Relaxed structures from a DFT study of ZnEt2 adsorbed on bare cubic TaN(100), distorted

They can include metastable forms and reference structures, such as a clean host or a free molecule. Learned potentials proposed many of the starting structures, and made any amorphous part.

A slab (C4H10N48Ta48Zn), relaxed in r2SCAN+rVV10 with the first 32 atoms held:
111
Lattice="12.4087 0 0 0 12.4087 0 0 0 29" pbc="T T F"
N 0 0 5
N 3.102 0 5
N 6.204 0 5
N 9.306 0 5
Ta 1.551 1.551 5
Ta 4.653 1.551 5
Ta 7.755 1.551 5
Ta 10.858 1.551 5
N 0 3.102 5
N 3.102 3.102 5
N 6.204 3.102 5
N 9.306 3.102 5
Ta 1.551 4.653 5
Ta 4.653 4.653 5
Ta 7.755 4.653 5
Ta 10.858 4.653 5
N 0 6.204 5
N 3.102 6.204 5
N 6.204 6.204 5
N 9.306 6.204 5
Ta 1.551 7.755 5
Ta 4.653 7.755 5
Ta 7.755 7.755 5
Ta 10.858 7.755 5
N 0 9.306 5
N 3.102 9.306 5
N 6.204 9.306 5
N 9.306 9.306 5
Ta 1.551 10.858 5
Ta 4.653 10.858 5
Ta 7.755 10.858 5
Ta 10.858 10.858 5
Ta 9.118 0.007 7.143
N 4.637 1.363 7.123
N 1.61 1.714 7.109
N 7.777 1.742 7.103
Ta 3.291 3.106 7.142
Ta 9.504 3.097 7.112
N 1.604 4.473 7.106
N 7.785 4.461 7.107
N 4.643 4.848 7.122
N 10.839 4.825 7.135
Ta 2.929 6.212 7.143
Ta 9.121 6.189 7.132
N 4.64 7.579 7.147
N 10.858 7.554 7.113
N 1.56 7.939 7.112
N 7.791 7.918 7.104
Ta 3.28 9.312 7.108
Ta 9.486 9.286 7.149
N 1.558 10.665 7.117
N 7.804 10.685 7.104
N 4.64 11.039 7.147
N 10.828 11.041 7.134
Ta 2.927 12.393 7.14
Ta 0.124 0.001 7.222
N 10.838 1.358 7.155
Ta 6.108 3.115 7.247
Ta 12.333 3.087 7.211
Ta 0.131 6.187 7.22
Ta 6.351 6.201 7.233
Ta 6.122 9.309 7.215
Ta 6.334 12.407 7.217
Ta 12.272 9.295 7.251
Ta 7.677 1.532 9.202
Ta 1.455 1.595 9.225
Ta 4.743 1.623 9.229
Ta 1.484 4.574 9.214
Ta 4.74 4.565 9.223
N 9.293 6.234 9.234
Ta 1.473 7.717 9.2
Ta 4.783 7.873 9.248
Ta 7.604 7.88 9.232
Ta 7.647 10.814 9.222
Ta 10.961 10.792 9.226
Ta 1.483 10.897 9.206
Ta 11.002 1.622 9.251
N 9.341 3.086 9.343
Ta 11.052 4.49 9.271
Ta 7.649 4.658 9.278
N 3.086 6.197 9.347
Ta 10.946 7.853 9.274
Ta 4.789 10.764 9.251
N 9.29 12.406 9.343
N 3.093 0.001 9.351
N 3.122 3.084 9.445
N 3.123 9.313 9.374
N 9.303 9.329 9.408
N 12.391 6.173 9.536
N 6.166 0.002 9.605
N 6.142 6.233 9.553
N 12.382 12.404 9.629
N 6.235 3.066 9.716
N 0.106 9.33 9.668
N 0.052 3.078 9.929
N 6.214 9.331 9.954
Zn 9.408 6.117 11.258
H 7.097 4.498 11.428
H 11.054 8.399 11.389
H 9.075 2.954 12.016
C 8.001 4.851 11.963
C 10.613 7.563 11.978
H 0.029 6.397 12.227
H 9.909 8.134 12.597
C 8.593 3.651 12.708
H 7.526 5.548 12.667
C 11.744 6.984 12.834
H 7.833 3.095 13.265
H 12.32 7.763 13.343
H 9.359 3.964 13.42
H 11.35 6.314 13.601

A slab (C4H10N48Ta48Zn), relaxed in r2SCAN+rVV10 with the first 32 atoms held:
111
Lattice="12.4087 0 0 0 12.4087 0 0 0 29" pbc="T T F"
N 0 0 5
N 3.102 0 5
N 6.204 0 5
N 9.306 0 5
Ta 1.551 1.551 5
Ta 4.653 1.551 5
Ta 7.755 1.551 5
Ta 10.858 1.551 5
N 0 3.102 5
N 3.102 3.102 5
N 6.204 3.102 5
N 9.306 3.102 5
Ta 1.551 4.653 5
Ta 4.653 4.653 5
Ta 7.755 4.653 5
Ta 10.858 4.653 5
N 0 6.204 5
N 3.102 6.204 5
N 6.204 6.204 5
N 9.306 6.204 5
Ta 1.551 7.755 5
Ta 4.653 7.755 5
Ta 7.755 7.755 5
Ta 10.858 7.755 5
N 0 9.306 5
N 3.102 9.306 5
N 6.204 9.306 5
N 9.306 9.306 5
Ta 1.551 10.858 5
Ta 4.653 10.858 5
Ta 7.755 10.858 5
Ta 10.858 10.858 5
Ta 9.169 0.002 7.11
N 4.607 1.369 7.101
N 10.855 1.378 7.142
N 1.595 1.738 7.098
N 7.761 1.72 7.146
Ta 9.449 3.095 7.114
N 1.591 4.464 7.1
N 7.767 4.484 7.142
N 4.602 4.844 7.094
N 10.844 4.822 7.145
Ta 9.16 6.205 7.114
N 4.602 7.566 7.093
N 10.844 7.586 7.145
N 1.592 7.945 7.101
N 7.766 7.925 7.142
Ta 9.449 9.312 7.113
N 1.594 10.67 7.098
N 7.763 10.691 7.146
N 4.607 11.04 7.1
N 10.853 11.031 7.143
Ta 0.15 0 7.196
Ta 2.886 0 7.158
Ta 6.292 0.001 7.233
Ta 3.321 3.105 7.161
Ta 6.053 3.113 7.206
Ta 12.32 3.102 7.231
Ta 0.147 6.204 7.199
Ta 2.883 6.204 7.174
Ta 6.265 6.205 7.241
Ta 3.321 9.305 7.161
Ta 6.052 9.297 7.206
Ta 12.32 9.307 7.23
Ta 7.633 1.434 9.245
Ta 4.78 1.452 9.22
Ta 1.427 1.622 9.219
Ta 10.98 1.661 9.24
Ta 10.979 4.533 9.243
Ta 1.42 4.575 9.225
Ta 7.63 7.633 9.25
Ta 1.419 7.835 9.224
Ta 10.98 7.876 9.243
Ta 10.981 10.748 9.24
Ta 1.428 10.788 9.218
Ta 4.78 10.96 9.219
Ta 7.633 10.979 9.244
N 3.12 3.094 9.32
N 9.315 3.099 9.345
Ta 4.766 4.713 9.276
Ta 7.628 4.774 9.25
N 3.04 6.207 9.349
N 9.299 6.204 9.345
Ta 4.768 7.702 9.276
N 3.121 9.316 9.321
N 9.316 9.31 9.344
N 3.067 0 9.369
N 9.305 0.001 9.352
N 6.255 3.085 9.529
N 12.364 6.205 9.546
N 6.26 9.327 9.522
N 12.374 0 9.555
N 6.193 0.001 9.941
N 0.018 3.092 9.916
N 0.019 9.317 9.915
N 6.291 6.203 10.082
H 4.604 8.912 11.349
H 4.513 3.523 11.369
Zn 4.918 6.211 11.637
H 2.176 4.832 11.666
H 2.222 7.754 11.751
C 4.292 4.37 12.033
C 4.375 8.08 12.03
C 2.814 4.349 12.425
C 2.921 8.177 12.491
H 2.421 3.338 12.572
H 2.596 9.206 12.672
H 4.924 4.137 12.902
H 5.059 8.295 12.864
H 2.635 4.915 13.342
H 2.752 7.606 13.407

A slab (C4H10N48Ta48Zn), relaxed in r2SCAN+rVV10 with the first 32 atoms held:
111
Lattice="12.4087 0 0 0 12.4087 0 0 0 29" pbc="T T F"
N 0 0 5
N 3.102 0 5
N 6.204 0 5
N 9.306 0 5
Ta 1.551 1.551 5
Ta 4.653 1.551 5
Ta 7.755 1.551 5
Ta 10.858 1.551 5
N 0 3.102 5
N 3.102 3.102 5
N 6.204 3.102 5
N 9.306 3.102 5
Ta 1.551 4.653 5
Ta 4.653 4.653 5
Ta 7.755 4.653 5
Ta 10.858 4.653 5
N 0 6.204 5
N 3.102 6.204 5
N 6.204 6.204 5
N 9.306 6.204 5
Ta 1.551 7.755 5
Ta 4.653 7.755 5
Ta 7.755 7.755 5
Ta 10.858 7.755 5
N 0 9.306 5
N 3.102 9.306 5
N 6.204 9.306 5
N 9.306 9.306 5
Ta 1.551 10.858 5
Ta 4.653 10.858 5
Ta 7.755 10.858 5
Ta 10.858 10.858 5
N 4.65 1.343 7.111
N 10.827 1.37 7.138
N 1.636 1.73 7.112
N 7.823 1.695 7.127
Ta 3.327 3.081 7.145
Ta 9.48 3.114 7.109
N 1.599 4.469 7.105
N 4.604 4.828 7.11
N 10.852 4.845 7.143
Ta 9.137 6.193 7.11
N 4.566 7.569 7.102
N 10.797 7.632 7.138
N 1.615 7.949 7.105
N 7.778 7.933 7.143
Ta 9.408 9.399 7.137
N 1.57 10.687 7.096
N 7.658 10.683 7.073
N 10.937 11.031 7.126
N 4.7 11.067 7.058
Ta 0.17 0.021 7.188
Ta 6.087 3.087 7.21
Ta 12.336 3.102 7.21
N 7.769 4.464 7.152
Ta 0.131 6.225 7.183
Ta 2.877 6.21 7.156
Ta 6.279 6.196 7.215
Ta 6.033 9.298 7.246
Ta 12.332 9.302 7.235
Ta 3.304 9.354 7.178
Ta 9.197 12.32 7.154
Ta 2.927 12.388 7.162
Ta 6.354 12.405 7.302
Ta 7.68 1.492 9.218
Ta 1.432 1.642 9.224
Ta 4.769 1.592 9.215
Ta 11 1.665 9.237
Ta 11.001 4.536 9.242
Ta 1.439 4.564 9.222
Ta 4.783 4.71 9.231
Ta 7.637 4.754 9.247
Ta 4.774 7.629 9.223
Ta 7.621 7.613 9.246
Ta 1.423 7.841 9.224
Ta 10.972 7.879 9.239
Ta 1.419 10.779 9.22
Ta 4.62 10.795 9.233
Ta 10.995 10.758 9.233
N 3.073 0.018 9.333
N 3.066 6.186 9.347
N 9.295 6.203 9.338
Ta 7.789 10.966 9.251
N 9.383 0.05 9.358
N 3.148 3.12 9.388
N 9.333 3.116 9.352
N 3.094 9.244 9.392
N 9.31 9.289 9.362
N 12.402 0.007 9.541
N 12.37 6.208 9.533
N 6.26 3.11 9.62
N 6.242 9.27 9.568
N 6.132 12.404 9.626
N 0.026 3.108 9.947
N 0.013 9.309 9.932
N 6.189 6.186 9.957
H 8.962 10.902 11.307
H 3.506 10.952 11.341
Zn 6.22 10.608 11.453
H 7.973 0.798 11.95
H 3.93 8.451 11.898
C 4.319 10.602 11.993
C 8.088 11.02 11.963
C 3.927 9.267 12.63
H 8.25 10.206 12.683
H 4.354 11.4 12.747
C 8.161 12.383 12.653
H 9.144 0.162 13.095
H 2.92 9.296 13.058
H 7.415 0.073 13.446
H 4.616 8.98 13.428

A slab (C4H10N48Ta48Zn), relaxed in r2SCAN+rVV10 with the first 32 atoms held:
111
Lattice="12.4087 0 0 0 12.4087 0 0 0 29" pbc="T T F"
N 0 0 5
N 3.102 0 5
N 6.204 0 5
N 9.306 0 5
Ta 1.551 1.551 5
Ta 4.653 1.551 5
Ta 7.755 1.551 5
Ta 10.858 1.551 5
N 0 3.102 5
N 3.102 3.102 5
N 6.204 3.102 5
N 9.306 3.102 5
Ta 1.551 4.653 5
Ta 4.653 4.653 5
Ta 7.755 4.653 5
Ta 10.858 4.653 5
N 0 6.204 5
N 3.102 6.204 5
N 6.204 6.204 5
N 9.306 6.204 5
Ta 1.551 7.755 5
Ta 4.653 7.755 5
Ta 7.755 7.755 5
Ta 10.858 7.755 5
N 0 9.306 5
N 3.102 9.306 5
N 6.204 9.306 5
N 9.306 9.306 5
Ta 1.551 10.858 5
Ta 4.653 10.858 5
Ta 7.755 10.858 5
Ta 10.858 10.858 5
Ta 9.17 0 7.11
N 4.605 1.369 7.101
N 10.854 1.378 7.143
N 1.597 1.738 7.099
N 7.763 1.719 7.146
Ta 9.45 3.096 7.114
N 1.592 4.464 7.1
N 7.767 4.483 7.139
N 4.604 4.845 7.095
N 10.845 4.822 7.143
Ta 9.159 6.203 7.115
N 4.602 7.566 7.092
N 10.843 7.585 7.145
N 1.594 7.943 7.102
N 7.766 7.925 7.137
Ta 9.448 9.313 7.113
N 1.592 10.669 7.098
N 7.761 10.69 7.145
N 4.607 11.04 7.1
N 10.855 11.029 7.144
Ta 0.15 0.001 7.197
Ta 6.292 0.001 7.232
Ta 3.322 3.107 7.162
Ta 6.052 3.113 7.204
Ta 12.321 3.101 7.23
Ta 0.148 6.204 7.196
Ta 2.885 6.204 7.178
Ta 6.267 6.204 7.24
Ta 3.32 9.305 7.161
Ta 6.05 9.296 7.206
Ta 12.319 9.305 7.231
Ta 2.887 12.407 7.159
Ta 4.78 1.45 9.22
Ta 7.633 1.433 9.245
Ta 1.426 1.623 9.22
Ta 10.98 1.661 9.241
Ta 10.979 4.532 9.242
Ta 1.42 4.575 9.225
Ta 7.63 4.772 9.248
Ta 7.634 7.632 9.246
Ta 1.417 7.832 9.222
Ta 10.978 7.873 9.24
Ta 10.981 10.747 9.241
Ta 1.431 10.789 9.217
Ta 4.781 10.96 9.22
Ta 7.633 10.979 9.244
N 3.12 3.093 9.321
N 9.315 3.097 9.346
Ta 4.765 4.718 9.28
N 9.3 6.202 9.347
Ta 4.773 7.705 9.273
N 3.121 9.313 9.327
N 9.315 9.311 9.345
N 3.067 0.001 9.37
N 9.304 0 9.353
N 3.039 6.207 9.357
N 6.254 3.085 9.525
N 12.364 6.204 9.544
N 6.258 9.326 9.515
N 12.374 -0.001 9.555
N 6.193 0 9.944
N 0.018 3.092 9.917
N 0.024 9.312 9.908
N 6.291 6.203 10.061
H 4.537 3.532 11.354
H 4.337 8.88 11.369
Zn 4.897 6.233 11.649
H 2.181 4.764 11.693
C 4.316 4.375 12.023
C 4.647 8.14 12.119
H 6.765 8.67 12.189
C 2.85 4.323 12.451
H 2.491 3.305 12.632
H 3.779 8.11 12.789
C 5.892 8.657 12.85
H 4.974 4.152 12.875
H 5.756 9.678 13.219
H 2.675 4.907 13.357
H 6.148 8.032 13.709

A slab (C4H10N48Ta48Zn), relaxed in r2SCAN+rVV10 with the first 32 atoms held:
111
Lattice="12.4087 0 0 0 12.4087 0 0 0 29" pbc="T T F"
N 0 0 5
N 3.102 0 5
N 6.204 0 5
N 9.306 0 5
Ta 1.551 1.551 5
Ta 4.653 1.551 5
Ta 7.755 1.551 5
Ta 10.858 1.551 5
N 0 3.102 5
N 3.102 3.102 5
N 6.204 3.102 5
N 9.306 3.102 5
Ta 1.551 4.653 5
Ta 4.653 4.653 5
Ta 7.755 4.653 5
Ta 10.858 4.653 5
N 0 6.204 5
N 3.102 6.204 5
N 6.204 6.204 5
N 9.306 6.204 5
Ta 1.551 7.755 5
Ta 4.653 7.755 5
Ta 7.755 7.755 5
Ta 10.858 7.755 5
N 0 9.306 5
N 3.102 9.306 5
N 6.204 9.306 5
N 9.306 9.306 5
Ta 1.551 10.858 5
Ta 4.653 10.858 5
Ta 7.755 10.858 5
Ta 10.858 10.858 5
N 4.623 1.359 7.103
N 10.834 1.394 7.15
N 1.589 1.744 7.098
N 7.773 1.722 7.13
Ta 9.439 3.137 7.111
N 1.597 4.464 7.105
N 7.744 4.513 7.125
N 4.59 4.827 7.109
N 10.868 4.838 7.133
Ta 9.158 6.195 7.122
N 4.59 7.586 7.094
N 10.852 7.589 7.147
N 7.765 7.913 7.148
N 1.602 7.956 7.104
Ta 3.313 9.339 7.147
Ta 9.455 9.314 7.114
N 1.586 10.684 7.1
N 10.858 11.034 7.143
N 4.619 11.059 7.108
Ta 9.166 12.396 7.115
Ta 0.147 0.011 7.202
Ta 2.897 0.01 7.163
Ta 3.317 3.086 7.159
Ta 6.061 3.121 7.193
Ta 12.318 3.105 7.233
Ta 0.152 6.214 7.204
Ta 2.887 6.21 7.157
Ta 6.06 9.307 7.189
Ta 12.318 9.308 7.234
N 7.767 10.676 7.153
Ta 6.302 12.401 7.233
Ta 6.288 6.187 7.255
Ta 7.631 1.429 9.23
Ta 4.767 1.469 9.217
Ta 1.438 1.616 9.216
Ta 10.987 1.668 9.243
Ta 10.989 4.548 9.232
Ta 1.448 4.593 9.221
Ta 4.791 4.764 9.242
Ta 4.759 7.68 9.214
Ta 1.44 7.82 9.222
Ta 10.977 7.863 9.241
Ta 10.979 10.746 9.237
Ta 1.434 10.798 9.216
Ta 4.768 10.927 9.223
Ta 7.628 10.964 9.248
N 3.144 3.111 9.34
N 9.316 3.096 9.309
N 9.325 6.222 9.325
Ta 7.62 7.639 9.255
N 3.134 9.305 9.345
N 9.314 9.306 9.341
N 3.064 -0.001 9.382
N 3.065 6.211 9.387
N 9.297 12.406 9.351
N 6.222 3.091 9.496
Ta 7.662 4.748 9.451
N 12.371 0.006 9.559
N 12.379 6.207 9.561
N 6.229 9.313 9.555
N 0.039 3.105 9.887
N 0.033 9.308 9.883
N 6.175 12.405 9.902
N 6.126 6.304 10.155
H 9.252 4.549 11.636
C 8.148 4.558 11.648
H 7.992 2.394 11.824
Zn 5.853 6.125 12.011
H 7.945 5.441 12.283
H 6.58 3.241 12.432
C 7.671 3.297 12.367
H 8.074 3.199 13.381
C 5.4 5.973 13.877
H 4.856 5.033 14.011
H 4.689 6.772 14.107
H 7.314 5.226 14.614
H 7.152 6.975 14.72
C 6.606 6.033 14.816
H 6.3 5.942 15.863

A slab (C4H10N48Ta48Zn), relaxed in rev-vdW-DF2 with the first 32 atoms held:
111
Lattice="12.4534 0 0 0 12.4534 0 0 0 29.1044" pbc="T T F"
N 0 0 5.018
N 3.113 0 5.018
N 6.226 0 5.018
N 9.339 0 5.018
Ta 1.557 1.557 5.018
Ta 4.67 1.557 5.018
Ta 7.783 1.557 5.018
Ta 10.897 1.557 5.018
N 0 3.113 5.018
N 3.113 3.113 5.018
N 6.226 3.113 5.018
N 9.339 3.113 5.018
Ta 1.557 4.67 5.018
Ta 4.67 4.67 5.018
Ta 7.783 4.67 5.018
Ta 10.897 4.67 5.018
N 0 6.226 5.018
N 3.113 6.226 5.018
N 6.226 6.226 5.018
N 9.339 6.226 5.018
Ta 1.557 7.783 5.018
Ta 4.67 7.783 5.018
Ta 7.783 7.783 5.018
Ta 10.897 7.783 5.018
N 0 9.339 5.018
N 3.113 9.339 5.018
N 6.226 9.339 5.018
N 9.339 9.339 5.018
Ta 1.557 10.897 5.018
Ta 4.67 10.897 5.018
Ta 7.783 10.897 5.018
Ta 10.897 10.897 5.018
N 4.633 1.385 7.147
N 1.575 1.74 7.148
N 1.574 4.495 7.149
N 4.661 4.857 7.122
N 4.661 7.595 7.122
N 1.573 7.958 7.149
N 1.576 10.713 7.147
N 4.632 11.068 7.146
Ta 0.12 0 7.233
Ta 2.923 0 7.175
Ta 9.187 -0.001 7.154
N 10.881 1.39 7.16
N 7.789 1.725 7.17
Ta 3.291 3.129 7.182
Ta 9.483 3.118 7.166
N 7.788 4.501 7.158
N 10.883 4.842 7.162
Ta 0.128 6.226 7.24
Ta 2.941 6.227 7.191
Ta 9.191 6.227 7.167
N 10.883 7.611 7.162
N 7.787 7.952 7.158
Ta 3.291 9.324 7.182
Ta 9.482 9.335 7.166
N 7.789 10.727 7.17
N 10.88 11.063 7.16
Ta 6.32 0 7.252
Ta 6.091 3.12 7.252
Ta 12.345 3.118 7.256
Ta 6.333 6.226 7.289
Ta 6.09 9.333 7.252
Ta 12.345 9.336 7.255
Ta 4.763 1.502 9.259
Ta 7.691 1.472 9.278
Ta 1.471 1.563 9.26
Ta 10.988 1.621 9.27
Ta 4.722 4.581 9.288
Ta 10.976 4.596 9.27
Ta 1.44 4.663 9.266
Ta 7.717 4.747 9.273
Ta 7.717 7.705 9.272
Ta 1.44 7.79 9.265
Ta 4.722 7.871 9.289
Ta 10.975 7.856 9.27
Ta 10.987 10.832 9.27
Ta 1.471 10.89 9.259
Ta 4.762 10.951 9.259
Ta 7.691 10.98 9.278
N 3.082 0 9.436
N 9.345 -0.001 9.418
N 3.112 3.08 9.412
N 9.339 3.103 9.418
N 3.064 6.227 9.433
N 9.348 6.226 9.434
N 9.339 9.35 9.418
N 3.111 9.373 9.412
N 12.421 0 9.636
N 6.289 3.085 9.591
N 12.411 6.226 9.639
N 6.288 9.368 9.59
N 6.18 6.226 9.696
N 6.205 -0.001 9.826
N 0.026 3.107 9.762
N 0.025 9.346 9.762
H 4.73 3.476 11.445
H 4.73 8.977 11.444
Zn 4.663 6.227 11.55
H 2.292 4.189 12.013
H 2.292 8.262 12.012
C 4.483 4.327 12.105
C 4.483 8.126 12.105
C 3.111 4.094 12.749
C 3.11 8.36 12.748
H 5.295 4.279 12.856
H 5.294 8.175 12.856
H 3.025 3.084 13.183
H 3.023 9.371 13.18
H 2.903 4.819 13.551
H 2.903 7.636 13.551

A slab (C4H10N48Ta48Zn), relaxed in vdW-DF2 with the first 32 atoms held:
111
Lattice="12.7711 0 0 0 12.7711 0 0 0 29.8468" pbc="T T F"
N 0 0 5.146
N 3.193 0 5.146
N 6.385 0 5.146
N 9.578 0 5.146
Ta 1.596 1.596 5.146
Ta 4.789 1.596 5.146
Ta 7.981 1.596 5.146
Ta 11.175 1.596 5.146
N 0 3.193 5.146
N 3.193 3.193 5.146
N 6.385 3.193 5.146
N 9.578 3.193 5.146
Ta 1.596 4.789 5.146
Ta 4.789 4.789 5.146
Ta 7.981 4.789 5.146
Ta 11.175 4.789 5.146
N 0 6.385 5.146
N 3.193 6.385 5.146
N 6.385 6.385 5.146
N 9.578 6.385 5.146
Ta 1.596 7.981 5.146
Ta 4.789 7.981 5.146
Ta 7.981 7.981 5.146
Ta 11.175 7.981 5.146
N 0 9.578 5.146
N 3.193 9.578 5.146
N 6.385 9.578 5.146
N 9.578 9.578 5.146
Ta 1.596 11.175 5.146
Ta 4.789 11.175 5.146
Ta 7.981 11.175 5.146
Ta 11.175 11.175 5.146
Ta 9.509 0.133 7.332
N 4.738 1.43 7.329
N 1.649 1.766 7.329
Ta 9.652 3.055 7.332
N 1.655 4.584 7.321
N 8.037 4.677 7.35
N 4.724 5.005 7.319
Ta 9.491 6.499 7.329
N 4.733 7.807 7.323
N 1.644 8.15 7.327
Ta 9.663 9.466 7.329
N 1.657 10.966 7.321
N 4.729 11.375 7.323
N 11.273 1.434 7.385
N 7.887 1.756 7.384
Ta 3.434 3.207 7.378
Ta 6.202 3.229 7.413
N 11.116 4.883 7.354
Ta 0.174 6.355 7.407
Ta 2.944 6.373 7.386
N 11.246 7.812 7.389
N 7.909 8.155 7.386
Ta 3.434 9.589 7.38
Ta 6.205 9.603 7.415
N 8.035 11.081 7.355
N 11.127 11.286 7.355
Ta 0.185 12.741 7.407
Ta 2.953 12.757 7.377
Ta 6.438 0.017 7.51
Ta 12.721 3.176 7.508
Ta 6.437 6.407 7.495
Ta 12.714 9.562 7.503
Ta 4.936 1.49 9.546
Ta 1.453 1.695 9.549
Ta 11.313 4.625 9.542
Ta 1.435 4.663 9.545
Ta 4.934 4.909 9.541
Ta 7.831 4.954 9.542
Ta 1.44 8.079 9.547
Ta 1.446 11.046 9.542
Ta 11.32 11.021 9.543
Ta 4.945 11.317 9.542
Ta 7.845 11.336 9.544
N 3.184 0.003 9.594
N 9.555 0.004 9.603
Ta 7.841 1.463 9.574
Ta 11.32 1.726 9.574
N 3.2 3.194 9.581
N 9.61 3.183 9.599
N 3.162 6.389 9.597
N 9.535 6.39 9.599
Ta 7.828 7.841 9.576
Ta 4.928 7.893 9.551
Ta 11.316 8.123 9.574
N 3.196 9.567 9.579
N 9.615 9.585 9.597
N 6.432 3.203 9.778
N 12.721 6.367 9.791
N 6.437 9.607 9.778
N 12.741 12.754 9.795
N 6.373 0.012 10.299
N 0.015 3.179 10.295
N 0.015 9.573 10.295
N 6.406 6.391 10.354
H 4.817 9.028 11.911
H 4.813 3.749 11.962
Zn 4.733 6.387 12.42
H 2.361 4.24 12.586
H 2.374 8.55 12.583
C 4.563 8.369 12.749
C 4.546 4.415 12.791
C 3.144 4.04 13.326
C 3.172 8.759 13.304
H 5.317 4.223 13.548
H 5.349 8.57 13.488
H 3.113 9.827 13.543
H 3.077 2.976 13.58
H 2.89 4.61 14.223
H 2.933 8.204 14.215
